Relaxed structures from a DFT study of Cl on As's site in free-standing monolayer arsenene (buckled honeycomb)

They can include metastable forms and reference structures, such as a clean host or a free molecule. Learned potentials proposed many of the starting structures, and made any amorphous part.

A slab (As71Cl, charge +1, net moment 1 μB), relaxed in r2SCAN+rVV10:
72
Lattice="21.371 0 0 -10.6855 18.5078 0 0 0 17" pbc="T T F"
As 12.476 3.083 7.031
As 10.69 6.165 7.032
As 14.264 6.165 7.044
As 5.346 9.256 7.036
As 8.915 9.252 7.039
As 0.003 12.353 7.047
As 3.577 12.354 7.041
As 8.898 3.076 7.068
As 16.053 3.079 7.091
As -3.535 6.144 7.102
As 7.116 6.145 7.074
As 1.789 9.24 7.074
As -5.333 9.25 7.053
As -1.766 9.252 7.054
As 12.477 9.253 7.058
As -7.118 12.339 7.116
As 10.701 12.34 7.112
As -3.564 12.361 7.075
As 7.147 12.365 7.065
As -1.793 15.438 7.097
As 1.791 15.433 7.061
As 5.375 15.441 7.096
As -7.042 18.419 7.139
As 10.607 18.428 7.145
As -3.61 18.496 7.145
As -0.016 18.498 7.061
As 3.597 18.5 7.066
As 0.051 6.125 7.201
As 3.524 6.127 7.184
As -8.895 15.418 7.178
As -5.34 15.442 7.159
As 8.921 15.446 7.16
As 7.19 18.501 7.161
As -1.715 3.089 7.287
As 5.288 3.087 7.255
As 1.786 2.796 8.045
As 12.473 1.041 8.419
As 10.699 4.114 8.413
As 14.242 4.114 8.425
As 8.914 7.195 8.415
As 12.473 7.186 8.413
As 16.033 7.197 8.434
As -3.555 10.28 8.429
As 0.005 10.299 8.427
As 3.58 10.298 8.418
As 7.137 10.28 8.413
As 10.69 10.256 8.444
As -1.773 13.368 8.449
As 1.792 13.372 8.423
As 5.356 13.367 8.443
As 8.914 1.043 8.468
As 16.031 1.042 8.482
As 7.168 4.118 8.498
As 17.776 4.12 8.529
As -1.782 7.219 8.475
As 1.794 7.249 8.544
As 5.365 7.217 8.451
As 14.26 10.256 8.45
As -5.337 13.348 8.501
As 8.919 13.348 8.496
As 12.476 13.341 8.518
As -3.557 16.457 8.529
As 0.011 16.461 8.452
As 3.57 16.46 8.453
As 7.138 16.455 8.534
As 5.28 1 8.591
As 19.67 1 8.618
As -7.14 16.475 8.575
As 10.725 16.481 8.576
As -0.104 4.233 8.788
As 3.689 4.232 8.765
Cl 1.798 1.687 9.969

A slab (As71Cl, charge +1, net moment 1 μB), relaxed in rev-vdW-DF2:
72
Lattice="21.5585 0 0 -10.7793 18.6702 0 0 0 17" pbc="T T F"
As 8.963 3.107 7.001
As 12.576 3.115 6.953
As 16.189 3.107 7.002
As 10.77 6.217 6.99
As 14.382 6.217 6.991
As -5.382 9.32 6.998
As -1.786 9.337 7.023
As 5.379 9.337 7.024
As 8.975 9.32 6.999
As 12.576 9.322 7.001
As 10.783 12.431 7.032
As 14.369 12.431 7.032
As -3.607 12.466 7.004
As -0.007 12.458 7.001
As 3.601 12.459 7.002
As 7.201 12.467 7.006
As -1.827 15.572 7.005
As 1.797 15.561 6.975
As 5.42 15.573 7.007
As -0.034 18.658 6.96
As 3.628 18.658 6.961
As -3.567 6.196 7.051
As 7.16 6.197 7.05
As 1.797 9.33 7.066
As 12.576 15.526 7.086
As -5.411 15.583 7.061
As 9.004 15.583 7.062
As -7.211 18.594 7.059
As 10.806 18.596 7.062
As -3.687 18.665 7.058
As 7.281 18.665 7.06
As -1.718 3.118 7.21
As 5.311 3.117 7.209
As 0.05 6.193 7.169
As 3.543 6.193 7.169
As 1.797 2.821 8.069
As 12.576 1.037 8.34
As 8.969 1.037 8.399
As 16.183 1.038 8.4
As 10.786 4.134 8.376
As 14.365 4.134 8.377
As 8.983 7.248 8.408
As 12.576 7.241 8.389
As 16.168 7.249 8.408
As 10.774 10.339 8.408
As 14.378 10.339 8.408
As -3.604 10.374 8.403
As -0.012 10.398 8.429
As 3.605 10.398 8.429
As 7.197 10.374 8.404
As -5.404 13.468 8.436
As -1.81 13.494 8.404
As 1.797 13.5 8.392
As 5.403 13.495 8.405
As 8.998 13.469 8.437
As -0.003 16.604 8.379
As 3.597 16.605 8.38
As 5.261 0.99 8.537
As 19.89 0.99 8.539
As 7.223 4.133 8.476
As 17.928 4.133 8.477
As -1.811 7.276 8.465
As 5.404 7.277 8.465
As 12.576 13.435 8.458
As -7.23 16.612 8.502
As -3.614 16.6 8.456
As 7.207 16.6 8.458
As 10.824 16.612 8.504
As 1.797 7.318 8.557
As -0.137 4.278 8.77
As 3.73 4.279 8.769
Cl 1.797 1.765 10.047

A slab (As161Cl, charge +1, net moment 1 μB), relaxed in r2SCAN+rVV10:
162
Lattice="32.0565 0 0 -16.0283 27.7618 0 0 0 17" pbc="T T F"
As 8.884 3.086 7.138
As 12.457 3.086 7.098
As 16.025 3.081 7.095
As 19.592 3.081 7.091
As 23.161 3.085 7.085
As 26.736 3.085 7.125
As 10.672 6.168 7.117
As 14.241 6.166 7.098
As 17.809 6.164 7.092
As 21.376 6.166 7.089
As 24.947 6.168 7.103
As -5.33 9.249 7.109
As 8.892 9.249 7.121
As 12.46 9.249 7.1
As 16.026 9.247 7.091
As 19.592 9.247 7.087
As 23.159 9.249 7.09
As -7.116 12.335 7.091
As -3.553 12.34 7.116
As 0.004 12.341 7.14
As 3.559 12.341 7.143
As 7.116 12.339 7.124
As 10.678 12.335 7.1
As 14.244 12.331 7.087
As 17.809 12.329 7.082
As 21.374 12.331 7.081
As -8.9 15.418 7.079
As -5.337 15.428 7.1
As -1.778 15.43 7.124
As 1.781 15.43 7.135
As 5.34 15.43 7.127
As 8.899 15.426 7.105
As 12.462 15.417 7.083
As 16.027 15.412 7.076
As 19.591 15.413 7.074
As -7.123 18.514 7.085
As -3.561 18.515 7.114
As 0 18.516 7.131
As 3.561 18.515 7.131
As 7.122 18.514 7.114
As 10.685 18.513 7.087
As 14.249 18.5 7.074
As 17.809 18.496 7.075
As 21.37 18.5 7.073
As -8.914 21.608 7.088
As -5.348 21.601 7.105
As -1.783 21.598 7.123
As 1.78 21.598 7.13
As 5.344 21.598 7.121
As 8.91 21.6 7.102
As 12.476 21.606 7.087
As 16.03 21.581 7.095
As 19.588 21.582 7.095
As -10.69 24.691 7.13
As -7.144 24.686 7.114
As -3.573 24.68 7.112
As -0.003 24.679 7.121
As 3.563 24.678 7.119
As 7.134 24.679 7.106
As 10.705 24.684 7.108
As 14.251 24.689 7.127
As 17.81 24.662 7.121
As -12.403 27.69 7.123
As 15.966 27.686 7.115
As -5.381 27.758 7.106
As -1.795 27.757 7.103
As 1.78 27.757 7.107
As 5.355 27.757 7.096
As 8.943 27.757 7.096
As 12.53 27.757 7.148
As -3.537 6.151 7.168
As 7.101 6.152 7.181
As -1.766 9.247 7.151
As 1.782 9.238 7.2
As 5.329 9.247 7.159
As -8.968 27.758 7.157
As -1.715 3.098 7.308
As 5.279 3.099 7.318
As 0.048 6.133 7.29
As 3.517 6.133 7.295
As 1.782 2.808 8.047
As 17.81 16.439 8.448
As 21.371 16.444 8.448
As 8.883 1.034 8.507
As 12.444 1.034 8.472
As 16.02 1.033 8.476
As 19.6 1.033 8.472
As 23.175 1.035 8.461
As 26.735 1.034 8.496
As 10.688 4.112 8.489
As 14.244 4.11 8.471
As 17.81 4.11 8.467
As 21.376 4.11 8.462
As 24.931 4.112 8.475
As 8.908 7.202 8.51
As 12.465 7.196 8.479
As 16.028 7.193 8.468
As 19.593 7.193 8.463
As 23.155 7.195 8.467
As 26.711 7.201 8.497
As -3.566 10.284 8.497
As -0.008 10.299 8.536
As 3.569 10.299 8.54
As 7.127 10.285 8.507
As 10.685 10.281 8.479
As 14.247 10.278 8.467
As 17.81 10.277 8.46
As 21.373 10.278 8.46
As 24.934 10.28 8.468
As -5.348 13.369 8.476
As -1.785 13.375 8.501
As 1.78 13.376 8.514
As 5.347 13.375 8.505
As 8.909 13.37 8.483
As 12.467 13.364 8.463
As 16.029 13.36 8.455
As 19.591 13.36 8.453
As 23.152 13.363 8.457
As 14.248 16.444 8.451
As -7.133 16.455 8.461
As -3.57 16.458 8.488
As -0.003 16.459 8.506
As 3.565 16.46 8.506
As 7.131 16.459 8.491
As 10.695 16.456 8.465
As -8.918 19.537 8.452
As -5.356 19.542 8.476
As -1.788 19.543 8.499
As 1.781 19.544 8.507
As 5.35 19.544 8.498
As 8.918 19.542 8.475
As 12.48 19.537 8.453
As 16.03 19.516 8.455
As 19.589 19.516 8.455
As -10.701 22.608 8.482
As -7.142 22.623 8.477
As -3.575 22.628 8.489
As -0.005 22.629 8.502
As 3.567 22.629 8.5
As 7.136 22.628 8.485
As 10.703 22.623 8.475
As 14.262 22.607 8.482
As 17.809 22.599 8.479
As -12.503 25.722 8.526
As -8.926 25.706 8.52
As -5.36 25.712 8.487
As -1.792 25.713 8.488
As 1.781 25.713 8.493
As 5.355 25.714 8.483
As 8.921 25.713 8.479
As 12.487 25.706 8.514
As 16.063 25.721 8.522
As 5.259 0.983 8.604
As 30.36 0.982 8.594
As 7.156 4.11 8.58
As 28.463 4.109 8.568
As -1.792 7.21 8.562
As 5.353 7.211 8.571
As 1.78 7.24 8.657
As -0.111 4.21 8.834
As 3.672 4.211 8.841
Cl 1.779 1.612 9.927

A slab (As71Cl), relaxed in rev-vdW-DF2:
72
Lattice="21.5585 0 0 -10.7793 18.6702 0 0 0 17" pbc="T T F"
As 10.78 12.367 6.93
As 14.372 12.367 6.933
As -3.612 12.452 6.92
As -0.009 12.482 6.94
As 3.601 12.482 6.937
As 7.205 12.452 6.915
As 12.576 15.417 6.915
As -5.427 15.569 6.919
As -1.842 15.614 6.94
As 1.796 15.607 6.939
As 5.435 15.615 6.938
As 9.02 15.569 6.916
As 10.708 0.019 6.999
As 14.443 0.019 6.998
As 12.576 3.107 7.011
As 10.757 6.186 7.04
As 14.395 6.186 7.042
As -1.787 9.34 7.029
As 5.379 9.34 7.025
As 8.964 9.274 6.989
As 12.576 9.272 6.988
As 16.188 9.275 6.993
As -10.417 18.628 7.024
As -7.546 18.627 7.023
As 6.949 0.05 7.075
As 18.203 0.051 7.074
As 8.909 3.11 7.068
As 16.243 3.11 7.069
As -3.531 6.176 7.145
As 7.124 6.175 7.143
As 1.796 9.346 7.099
As 0.061 6.238 7.341
As 3.531 6.238 7.339
As -1.608 3.159 7.366
As 5.202 3.158 7.366
As 1.797 3.031 8.198
As 12.575 13.376 8.335
As -5.42 13.479 8.306
As -1.829 13.521 8.31
As 1.797 13.528 8.321
As 5.423 13.521 8.305
As 9.013 13.478 8.302
As -7.27 16.539 8.321
As 10.863 16.539 8.32
As 8.874 1.025 8.425
As 12.576 1.028 8.379
As 16.278 1.025 8.425
As 10.768 4.11 8.428
As 14.384 4.11 8.429
As 8.976 7.241 8.446
As 12.575 7.222 8.414
As 16.176 7.241 8.449
As 10.768 10.323 8.36
As 14.383 10.323 8.362
As -3.61 10.406 8.363
As 7.203 10.406 8.357
As -0.022 10.458 8.404
As 3.615 10.458 8.401
As -3.672 16.59 8.364
As -0.024 16.601 8.351
As 3.618 16.601 8.35
As 7.266 16.59 8.362
As -1.821 7.351 8.544
As 5.415 7.351 8.54
As 5.054 0.952 8.557
As 20.098 0.953 8.557
As 7.186 4.117 8.575
As 17.966 4.117 8.576
As 1.797 7.419 8.684
As -0.139 4.377 8.994
As 3.733 4.377 8.994
Cl 1.798 1.795 10.086

A slab (As161Cl), relaxed in r2SCAN+rVV10:
162
Lattice="32.0565 0 0 -16.0283 27.7618 0 0 0 17" pbc="T T F"
As 17.807 12.298 6.942
As 21.379 12.301 6.936
As -5.341 15.426 6.915
As -1.781 15.446 6.944
As 8.905 15.425 6.947
As 12.458 15.392 6.928
As 16.024 15.382 6.919
As 19.59 15.382 6.907
As 23.158 15.392 6.899
As -7.132 18.513 6.891
As -3.57 18.535 6.917
As -0.002 18.541 6.941
As 7.134 18.533 6.94
As 10.693 18.51 6.918
As 14.245 18.466 6.906
As 17.807 18.461 6.91
As 21.37 18.468 6.888
As 16.033 21.528 6.924
As 19.583 21.529 6.917
As -8.932 21.599 6.908
As -5.37 21.626 6.933
As 12.492 21.597 6.924
As 17.808 24.536 6.946
As 14.19 0.009 7.045
As 17.809 0.007 7.039
As 21.427 0.007 7.043
As 16.01 3.077 7.037
As 19.607 3.076 7.032
As 23.206 3.079 7.049
As 14.22 6.147 7.037
As 17.808 6.145 7.016
As 21.396 6.146 7.022
As 12.442 9.223 7.022
As 16.018 9.22 6.989
As 19.597 9.22 6.979
As 23.175 9.222 6.995
As -7.107 12.311 6.952
As -3.553 12.342 6.988
As 7.118 12.342 7.017
As 10.669 12.311 6.985
As 14.236 12.302 6.958
As 0.006 12.356 7.032
As 3.56 12.357 7.043
As 1.783 15.449 6.968
As 5.346 15.445 6.965
As 3.567 18.54 6.95
As -1.796 21.628 6.957
As 1.782 21.628 6.97
As 5.359 21.626 6.968
As 8.932 21.624 6.95
As -10.731 24.686 6.954
As -7.189 24.724 6.993
As -3.605 24.712 7.005
As -0.014 24.707 7.01
As 3.577 24.706 7.013
As 7.167 24.71 7.011
As 10.751 24.722 7.001
As 14.293 24.684 6.96
As 10.552 0.015 7.071
As 25.066 0.012 7.068
As 28.76 0.048 7.134
As 6.859 0.05 7.137
As 8.803 3.088 7.138
As 12.411 3.081 7.061
As 26.815 3.086 7.124
As 24.986 6.149 7.072
As 10.632 6.151 7.095
As -5.307 9.227 7.05
As 8.87 9.228 7.08
As -1.76 9.264 7.129
As 5.326 9.265 7.149
As -15.641 27.713 7.079
As -12.853 27.715 7.078
As -3.485 6.142 7.212
As 7.049 6.143 7.232
As 1.783 9.263 7.216
As -1.586 3.133 7.422
As 5.15 3.134 7.431
As 0.064 6.191 7.426
As 3.5 6.192 7.433
As 1.781 3 8.256
As 17.811 10.26 8.339
As 21.379 10.266 8.339
As 16.028 13.339 8.309
As 19.595 13.339 8.297
As -5.35 13.39 8.318
As 12.463 13.353 8.326
As 23.158 13.353 8.296
As 14.244 16.419 8.288
As 17.812 16.409 8.283
As 21.378 16.418 8.267
As -7.134 16.456 8.267
As -3.577 16.479 8.291
As -0.008 16.489 8.319
As 3.566 16.489 8.329
As 7.137 16.48 8.318
As 10.696 16.457 8.299
As -8.922 19.525 8.261
As -5.369 19.55 8.279
As 12.486 19.526 8.282
As 16.022 19.474 8.287
As 19.6 19.474 8.278
As -1.797 19.557 8.306
As 1.779 19.56 8.323
As 5.357 19.558 8.321
As 8.93 19.551 8.303
As 17.811 22.503 8.323
As -10.721 22.595 8.29
As -7.173 22.624 8.307
As -3.595 22.628 8.333
As -0.013 22.632 8.349
As 7.156 22.63 8.346
As 10.735 22.626 8.322
As 14.285 22.596 8.301
As -12.556 25.635 8.341
As 16.119 25.635 8.344
As 12.386 1.025 8.424
As 16.003 1.026 8.408
As 19.616 1.027 8.406
As 23.233 1.027 8.418
As 14.223 4.098 8.416
As 17.81 4.099 8.399
As 21.397 4.099 8.404
As 24.974 4.096 8.449
As 12.452 7.184 8.421
As 16.023 7.18 8.384
As 19.599 7.181 8.375
As 23.169 7.186 8.398
As -3.572 10.329 8.423
As 10.68 10.28 8.397
As 14.243 10.265 8.359
As 24.94 10.281 8.366
As -1.792 13.416 8.354
As 1.779 13.424 8.384
As 5.351 13.416 8.375
As 8.912 13.39 8.352
As 3.572 22.633 8.354
As -9.003 25.689 8.393
As -5.405 25.699 8.398
As -1.813 25.706 8.394
As 1.78 25.708 8.394
As 5.374 25.707 8.396
As 8.966 25.701 8.402
As 12.565 25.691 8.397
As 8.748 1.018 8.476
As 26.87 1.02 8.469
As 10.645 4.094 8.466
As 8.893 7.201 8.503
As 26.725 7.203 8.478
As 7.132 10.328 8.451
As -0.017 10.367 8.494
As 3.575 10.366 8.505
As 4.994 0.943 8.596
As 30.623 0.945 8.593
As 7.109 4.089 8.627
As 28.509 4.091 8.612
As -1.802 7.287 8.611
As 5.361 7.286 8.629
As 1.779 7.344 8.766
As -0.135 4.331 9.032
As 3.694 4.33 9.039
Cl 1.778 1.768 10.112

A slab (As71Cl, charge -1, net moment 1 μB), relaxed in rev-vdW-DF2:
72
Lattice="21.5585 0 0 -10.7793 18.6702 0 0 0 17" pbc="T T F"
As -3.61 12.433 7.033
As -0.01 12.444 6.999
As 3.603 12.444 6.998
As 7.203 12.432 7.032
As -8.983 15.581 7.037
As -1.836 15.593 7.025
As 1.796 15.577 6.991
As 5.428 15.592 7.023
As -7.134 18.667 7.022
As 10.728 18.667 7.021
As 10.748 0.027 7.076
As 14.403 0.027 7.074
As 12.576 3.123 7.15
As -1.788 9.291 7.1
As 1.796 9.293 7.137
As 5.381 9.291 7.1
As 8.988 9.312 7.118
As 12.576 9.309 7.125
As 16.164 9.312 7.118
As 10.782 12.44 7.072
As 14.37 12.44 7.072
As -5.424 15.576 7.072
As 9.017 15.576 7.07
As 7.102 0.065 7.177
As 18.051 0.065 7.174
As 8.961 3.108 7.207
As 16.191 3.108 7.205
As 7.173 6.184 7.241
As 10.776 6.213 7.183
As 14.376 6.213 7.182
As 17.979 6.184 7.239
As -1.707 3.143 7.419
As 5.301 3.143 7.421
As 0.053 6.158 7.366
As 3.54 6.158 7.367
As 1.797 2.855 8.1
As -5.383 13.468 8.45
As -1.803 13.497 8.389
As 1.797 13.495 8.368
As 5.396 13.497 8.387
As 8.976 13.468 8.448
As 12.576 13.513 8.442
As -0.004 16.586 8.405
As 3.597 16.586 8.404
As -7.22 16.659 8.432
As 10.812 16.659 8.43
As 12.576 1.008 8.474
As -3.582 10.383 8.46
As -0.01 10.41 8.45
As 3.603 10.41 8.45
As 7.175 10.383 8.46
As 10.781 10.386 8.49
As 14.371 10.386 8.49
As -3.624 16.596 8.466
As 7.217 16.596 8.463
As 5.264 0.959 8.629
As 8.997 1.013 8.553
As 16.155 1.012 8.551
As 19.887 0.959 8.627
As 10.784 4.134 8.569
As 14.368 4.134 8.568
As -1.801 7.291 8.601
As 5.394 7.291 8.602
As 8.988 7.277 8.568
As 12.576 7.266 8.557
As 16.164 7.277 8.567
As 7.22 4.136 8.676
As 17.932 4.136 8.674
As 1.796 7.341 8.698
As -0.104 4.255 8.986
As 3.697 4.255 8.987
Cl 1.796 1.649 10.009

A slab (As161Cl, charge -1, net moment 1 μB), relaxed in r2SCAN+rVV10:
162
Lattice="32.0565 0 0 -16.0283 27.7618 0 0 0 17" pbc="T T F"
As -5.346 15.411 6.903
As -1.779 15.413 6.907
As 1.789 15.407 6.939
As 23.143 15.419 6.931
As -7.136 18.513 6.921
As -3.572 18.519 6.891
As 0 18.512 6.89
As 3.571 18.509 6.917
As -1.794 21.614 6.93
As 1.783 21.608 6.924
As 19.588 9.237 7.038
As 23.158 9.231 7.037
As -3.554 12.308 6.976
As 0.01 12.307 7.02
As 14.24 12.323 7.044
As 17.802 12.326 7.007
As 21.367 12.323 6.976
As 24.934 12.316 6.961
As 5.353 15.41 6.976
As 8.91 15.407 7.006
As 12.468 15.415 7.018
As 16.024 15.419 7.005
As 19.582 15.42 6.972
As 7.139 18.512 6.958
As 10.697 18.505 6.995
As 14.253 18.515 7.023
As 17.805 18.514 7.01
As 21.358 18.52 6.976
As -8.928 21.615 7.015
As -5.368 21.625 6.966
As 5.358 21.606 6.952
As 8.931 21.614 6.999
As 12.489 21.606 7.044
As -3.592 24.707 7.04
As -0.012 24.699 6.994
As 3.57 24.695 6.989
As 7.152 24.698 7.028
As 0.031 0.017 7.147
As 14.225 0.018 7.096
As 17.805 0.015 7.052
As 21.387 0.014 7.059
As 24.979 0.019 7.13
As 16.014 3.088 7.114
As 19.594 3.087 7.085
As 23.175 3.084 7.12
As 24.956 6.15 7.133
As 14.228 6.158 7.145
As 17.803 6.16 7.09
As 21.38 6.157 7.083
As -1.76 9.21 7.14
As 12.452 9.231 7.128
As 16.018 9.238 7.072
As 26.73 9.218 7.07
As 3.568 12.306 7.063
As 7.124 12.307 7.08
As 10.681 12.316 7.073
As -12.472 21.614 7.057
As 16.031 21.61 7.067
As -14.245 24.705 7.103
As -10.722 24.71 7.136
As -7.169 24.726 7.101
As 10.732 24.716 7.086
As 14.288 24.704 7.127
As 3.538 0.021 7.172
As 10.637 0.026 7.188
As 28.587 0.061 7.234
As 12.437 3.087 7.195
As 26.753 3.072 7.225
As 10.658 6.151 7.236
As 1.789 9.201 7.237
As 5.335 9.211 7.22
As 8.89 9.219 7.185
As 7.035 0.068 7.288
As 8.866 3.076 7.316
As -3.527 6.122 7.254
As 0.06 6.11 7.442
As 7.095 6.124 7.352
As -1.68 3.11 7.469
As 5.25 3.111 7.53
As 3.515 6.111 7.481
As 1.78 2.823 8.211
As -5.341 13.377 8.307
As -1.788 13.388 8.326
As 19.598 13.368 8.349
As 23.158 13.372 8.318
As -7.116 16.449 8.28
As 21.379 16.448 8.323
As -3.565 16.459 8.259
As -0.006 16.462 8.272
As 3.556 16.464 8.306
As 7.121 16.464 8.344
As -8.894 19.524 8.334
As -5.346 19.533 8.286
As -1.784 19.533 8.264
As 1.776 19.536 8.271
As 5.339 19.538 8.305
As 8.906 19.541 8.348
As -3.565 22.607 8.341
As -0.002 22.609 8.312
As 3.56 22.612 8.319
As 19.593 1.016 8.434
As 19.595 7.201 8.438
As -3.568 10.304 8.423
As 14.254 10.289 8.448
As 17.816 10.287 8.405
As 21.376 10.29 8.382
As 24.934 10.295 8.385
As 1.773 13.392 8.37
As 5.339 13.39 8.403
As 8.903 13.379 8.42
As 12.47 13.373 8.411
As 16.034 13.368 8.384
As 17.816 16.447 8.363
As 10.682 16.454 8.374
As 14.25 16.451 8.383
As 12.462 19.531 8.388
As 16.035 19.532 8.402
As 19.593 19.529 8.382
As -10.682 22.599 8.443
As -7.134 22.613 8.389
As 7.125 22.615 8.357
As 10.697 22.623 8.407
As 17.811 22.63 8.445
As -1.782 25.688 8.409
As 1.782 25.691 8.377
As 5.346 25.694 8.391
As 8.915 25.693 8.449
As 12.469 1.008 8.529
As 16.032 1.014 8.457
As 23.154 1.015 8.47
As 14.256 4.106 8.523
As 17.815 4.108 8.465
As 21.372 4.108 8.465
As 24.929 4.11 8.528
As 12.476 7.203 8.541
As 16.036 7.201 8.47
As 23.151 7.205 8.452
As 26.705 7.214 8.519
As -0.017 10.323 8.494
As 3.564 10.323 8.538
As 7.124 10.304 8.529
As 10.69 10.294 8.496
As 14.248 22.605 8.455
As -12.506 25.749 8.501
As -8.942 25.695 8.535
As -5.353 25.683 8.479
As 12.503 25.704 8.509
As 16.067 25.754 8.491
As 26.716 1.01 8.579
As 10.693 4.105 8.623
As -1.798 7.232 8.628
As 8.913 7.212 8.63
As 5.207 0.947 8.72
As 8.902 1.001 8.65
As 30.404 0.953 8.672
As 28.464 4.102 8.682
As 5.349 7.231 8.706
As 7.148 4.097 8.771
As 1.772 7.274 8.782
As -0.117 4.227 9.031
As 3.661 4.225 9.07
Cl 1.762 1.668 10.11

A slab (As71Cl, charge -2), relaxed in r2SCAN+rVV10:
72
Lattice="21.371 0 0 -10.6855 18.5078 0 0 0 17" pbc="T T F"
As -6.822 18.474 7.066
As 10.388 18.475 7.064
As -0.014 12.334 7.25
As 3.573 12.334 7.246
As -8.904 15.494 7.193
As -1.775 9.183 7.324
As 1.78 9.203 7.327
As 5.335 9.182 7.318
As -3.573 12.315 7.285
As 7.133 12.314 7.276
As -7.123 12.354 7.305
As 10.685 12.354 7.3
As 1.78 15.441 7.289
As -5.374 15.47 7.305
As -1.814 15.464 7.308
As 5.375 15.464 7.3
As 8.937 15.47 7.297
As 10.67 0.035 7.413
As 14.261 0.036 7.409
As 8.922 9.237 7.384
As 12.467 9.222 7.405
As 16.011 9.237 7.391
As 7.113 0.091 7.464
As 17.819 0.092 7.456
As 12.466 3.098 7.535
As 0.044 6.069 7.517
As 3.517 6.068 7.514
As 7.144 6.124 7.503
As 17.789 6.125 7.508
As 10.697 6.163 7.523
As 14.236 6.163 7.525
As -1.755 3.108 7.611
As 5.317 3.106 7.611
As 8.918 3.07 7.558
As 16.014 3.072 7.556
As 1.78 2.704 8.084
As 10.721 16.587 8.547
As -0.006 10.29 8.64
As 3.568 10.291 8.636
As -1.789 13.369 8.623
As 1.781 13.352 8.605
As 5.351 13.369 8.615
As 12.465 13.465 8.61
As -7.161 16.587 8.551
As -3.533 10.283 8.68
As 7.094 10.283 8.672
As 10.691 10.335 8.717
As 14.24 10.334 8.721
As -5.329 13.343 8.665
As 8.889 13.344 8.657
As -0.005 16.428 8.685
As 3.568 16.428 8.68
As -3.6 16.462 8.7
As 7.162 16.462 8.691
As 5.263 0.948 8.789
As 19.669 0.947 8.785
As 12.467 0.976 8.8
As -1.758 7.188 8.786
As 1.781 7.232 8.819
As 5.32 7.188 8.78
As 8.903 7.237 8.833
As 16.029 7.237 8.838
As 8.972 1.007 8.891
As 15.962 1.006 8.884
As 7.147 4.107 8.927
As 10.686 4.115 8.911
As 14.247 4.114 8.911
As 17.786 4.105 8.928
As 12.465 7.238 8.86
As -0.048 4.132 9.062
As 3.61 4.133 9.061
Cl 1.781 1.465 9.936

A slab (As71Cl, charge -2), relaxed in rev-vdW-DF2:
72
Lattice="21.5585 0 0 -10.7793 18.6702 0 0 0 17" pbc="T T F"
As -0.016 12.45 7.131
As 3.61 12.45 7.134
As -6.836 18.605 7.059
As 10.431 18.605 7.058
As -1.788 9.251 7.205
As 1.797 9.278 7.209
As 5.382 9.251 7.21
As -3.608 12.427 7.176
As 7.201 12.427 7.181
As -7.187 12.465 7.218
As 10.779 12.465 7.22
As -8.983 15.638 7.178
As -1.843 15.615 7.247
As 1.797 15.588 7.207
As 5.436 15.614 7.249
As 9.004 9.31 7.289
As 12.575 9.286 7.313
As 16.148 9.311 7.283
As -5.429 15.632 7.282
As 9.023 15.631 7.284
As 10.751 0.039 7.356
As 14.4 0.039 7.355
As 7.209 6.167 7.444
As 17.943 6.167 7.438
As 7.157 0.094 7.467
As 17.994 0.093 7.466
As 8.994 3.094 7.523
As 12.575 3.125 7.48
As 16.157 3.094 7.52
As 0.045 6.109 7.451
As 3.549 6.109 7.453
As 10.795 6.214 7.462
As 14.356 6.214 7.459
As -1.768 3.124 7.607
As 5.361 3.124 7.611
As 1.797 2.761 8.075
As -0.007 10.382 8.536
As 3.599 10.382 8.539
As -1.805 13.475 8.544
As 1.796 13.464 8.519
As 5.397 13.475 8.548
As -3.559 10.372 8.583
As 7.152 10.373 8.589
As 10.785 10.42 8.646
As 14.368 10.42 8.643
As -5.372 13.431 8.611
As 8.966 13.432 8.615
As 12.576 13.56 8.571
As -0.003 16.569 8.64
As 3.596 16.57 8.64
As -7.225 16.72 8.581
As 10.819 16.721 8.582
As -1.773 7.262 8.72
As 5.366 7.262 8.725
As -3.628 16.598 8.705
As 7.221 16.599 8.706
As 5.305 0.955 8.835
As 12.576 0.98 8.76
As 19.847 0.956 8.832
As 1.796 7.312 8.755
As 8.983 7.311 8.783
As 12.577 7.309 8.816
As 16.169 7.311 8.778
As 9.069 1.023 8.89
As 16.083 1.024 8.887
As 7.219 4.155 8.921
As 10.783 4.152 8.884
As 14.37 4.152 8.882
As 17.933 4.155 8.916
As -0.049 4.19 9.064
As 3.641 4.19 9.067
Cl 1.796 1.485 9.942
